Relaxed crystal structures

BaZnV2O7 (P21/c), relaxed in r2SCAN+rVV10:
{"group": "P2_1/c", "cell": {"a": 5.515, "b": 15.155, "c": 8.636, "beta": 122.41}, "sites": [["Ba", "4e", 0.0762, 0.2144, 0.3504], ["Zn", "4e", 0.0725, 0.5495, 0.8686], ["V", "4e", 0.4158, 0.061, 0.2071], ["V", "4e", 0.4141, 0.6348, 0.6674], ["O", "4e", 0.2183, 0.1433, 0.7045], ["O", "4e", 0.2178, 0.5522, 0.1371], ["O", "4e", 0.2497, 0.0514, 0.3235], ["O", "4e", 0.273, 0.7204, 0.5273], ["O", "4e", 0.2941, 0.6378, 0.8103], ["O", "4e", 0.306, 0.5303, 0.5512], ["O", "4e", 0.3422, 0.1595, 0.1112]]}

Zn2V2O7 (C2/c), relaxed in r2SCAN+rVV10:
{"group": "C2/c", "cell": {"a": 7.311, "b": 8.248, "c": 10.031, "beta": 111.03}, "sites": [["Zn", "8f", 0.9535, 0.322, 0.5189], ["V", "8f", 0.2058, 0.0017, 0.2051], ["O", "4e", 0, 0.0508, 0.25], ["O", "8f", 0.4031, 0.9785, 0.3611], ["O", "8f", 0.2466, 0.1579, 0.1072], ["O", "8f", 0.1597, 0.8325, 0.1088]]}

Zn2P2O7 (C2/c), relaxed in r2SCAN+rVV10:
{"group": "C2/c", "cell": {"a": 6.647, "b": 8.237, "c": 9.04, "beta": 106.03}, "sites": [["Zn", "8f", 0.9809, 0.3112, 0.5115], ["P", "8f", 0.2095, 0.0031, 0.2043], ["O", "4e", 0, 0.0395, 0.25], ["O", "8f", 0.3791, 0.9909, 0.3574], ["O", "8f", 0.2399, 0.155, 0.1159], ["O", "8f", 0.1898, 0.851, 0.1082]]}

Zn4SCl6 (F-43m), relaxed in r2SCAN+rVV10:
{"group": "F-43m", "cell": {"a": 10.539}, "sites": [["S", "4a", 0, 0, 0], ["Zn", "16e", 0.1263, 0.1263, 0.1263], ["Cl", "24g", -0.0002, 0.25, 0.25]]}

Zn4SI6 (F-43m), relaxed in r2SCAN+rVV10:
{"group": "F-43m", "cell": {"a": 11.589}, "sites": [["S", "4a", 0, 0, 0], ["Zn", "16e", 0.1193, 0.1193, 0.1193], ["I", "24g", -0.0098, 0.25, 0.25]]}

Zn4SBr6 (F-43m), relaxed in r2SCAN+rVV10:
{"group": "F-43m", "cell": {"a": 10.915}, "sites": [["S", "4a", 0, 0, 0], ["Zn", "16e", 0.1236, 0.1236, 0.1236], ["Br", "24g", -0.0066, 0.25, 0.25]]}

Zn4SI6 (R3), relaxed in r2SCAN+rVV10:
{"group": "R3", "cell": {"a": 10.9, "c": 10.197}, "sites": [["S", "3a", 0, 0, 0], ["Zn", "3a", 0, 0, 0.2286], ["Zn", "9b", 0.7742, 0.8199, 0.9304], ["I", "9b", 0.4337, 0.1488, 0.0062], ["I", "9b", 0.5693, 0.8627, 1.0039]]}

Tl4ZnCl6 (Pmn21), relaxed in r2SCAN+rVV10:
{"group": "Pmn2_1", "cell": {"a": 8.307, "b": 8.76, "c": 8.53}, "sites": [["Tl", "4b", 0.263, 0.135, 0.146], ["Tl", "4b", 0.2456, 0.4156, 0.8327], ["Zn", "2a", 0, 0.8421, 0.0329], ["Cl", "4b", 0.2443, 0.7429, 0.9884], ["Cl", "2a", 0, 0.9068, 0.2946], ["Cl", "2a", 0, 0.0585, 0.8733], ["Cl", "2a", 0, 0.5889, 0.6319], ["Cl", "2a", 0, 0.3995, 0.1499]]}

Hg3ZnSCl6 (R3), relaxed in r2SCAN:
{"group": "R3", "cell": {"a": 10.668, "c": 9.741}, "sites": [["S", "3a", 0, 0, 0], ["Zn", "3a", 0, 0, 0.2426], ["Hg", "9b", 0.7606, 0.8225, 0.8996], ["Cl", "9b", 0.4289, 0.1418, -0.0252], ["Cl", "9b", 0.549, 0.8536, 0.9765]]}

Tl4ZnCl6 (R-3c), relaxed in r2SCAN:
{"group": "R-3c", "cell": {"a": 12.03, "c": 15.358}, "sites": [["Tl", "6a", 0, 0, 0.25], ["Tl", "18e", 0.3744, 0, 0.25], ["Zn", "6b", 0, 0, 0], ["Cl", "36f", 0.1803, 0.0238, 0.0938]]}

Tl4ZnCl6 (R-3c), relaxed in r2SCAN+rVV10:
{"group": "R-3c", "cell": {"a": 11.861, "c": 15.213}, "sites": [["Tl", "6a", 0, 0, 0.25], ["Tl", "18e", 0.3714, 0, 0.25], ["Zn", "6b", 0, 0, 0], ["Cl", "36f", 0.1821, 0.0239, 0.0943]]}

Tl4ZnBr2Cl4 (Pmn21), relaxed in r2SCAN+rVV10:
{"group": "Pmn2_1", "cell": {"a": 8.669, "b": 8.725, "c": 8.599}, "sites": [["Tl", "4b", 0.2628, 0.1231, 0.146], ["Tl", "4b", 0.2438, 0.4064, 0.8311], ["Zn", "2a", 0, 0.839, 0.0276], ["Cl", "4b", 0.2357, 0.7429, 0.9829], ["Cl", "2a", 0, 0.9047, 0.2879], ["Cl", "2a", 0, 0.0578, 0.8706], ["Br", "2a", 0, 0.5896, 0.6251], ["Br", "2a", 0, 0.3979, 0.1511]]}

Zn4TeBr6 (F-43m), relaxed in r2SCAN:
{"group": "F-43m", "cell": {"a": 11.562}, "sites": [["Te", "4a", 0, 0, 0], ["Zn", "16e", 0.131, 0.131, 0.131], ["Br", "24g", 0.0056, 0.25, 0.25]]}

Zn4TeI6 (F-43m), relaxed in r2SCAN:
{"group": "F-43m", "cell": {"a": 12.112}, "sites": [["Te", "4a", 0, 0, 0], ["Zn", "16e", 0.1273, 0.1273, 0.1273], ["I", "24g", -0.0025, 0.25, 0.25]]}

Zn4TeCl6 (F-43m), relaxed in r2SCAN:
{"group": "F-43m", "cell": {"a": 11.284}, "sites": [["Te", "4a", 0, 0, 0], ["Zn", "16e", 0.1333, 0.1333, 0.1333], ["Cl", "24g", 0.0158, 0.25, 0.25]]}

Zn4TeCl6 (F-43m), relaxed in r2SCAN+rVV10:
{"group": "F-43m", "cell": {"a": 11.18}, "sites": [["Te", "4a", 0, 0, 0], ["Zn", "16e", 0.1334, 0.1334, 0.1334], ["Cl", "24g", 0.0133, 0.25, 0.25]]}

Zn4TeCl6 (R3), relaxed in r2SCAN+rVV10:
{"group": "R3", "cell": {"a": 10.376, "c": 9.384}, "sites": [["Te", "3a", 0, 0, 0], ["Zn", "3a", 0, 0, 0.2743], ["Zn", "9b", 0.7391, 0.7966, 0.9178], ["Cl", "9b", 0.423, 0.1273, 0.009], ["Cl", "9b", 0.5649, 0.8432, 0.0163]]}

Zn4TeCl6 (P63mc), relaxed in r2SCAN+rVV10:
{"group": "P6_3mc", "cell": {"a": 7.827, "c": 13.081}, "sites": [["Zn", "2a", 0, 0, 0], ["Zn", "6c", 0.1737, 0.8263, 0.2206], ["Te", "2a", 0, 0, 0.3008], ["Cl", "6c", 0.1625, 0.8375, 0.0461], ["Cl", "6c", 0.4938, 0.5062, 0.2732]]}
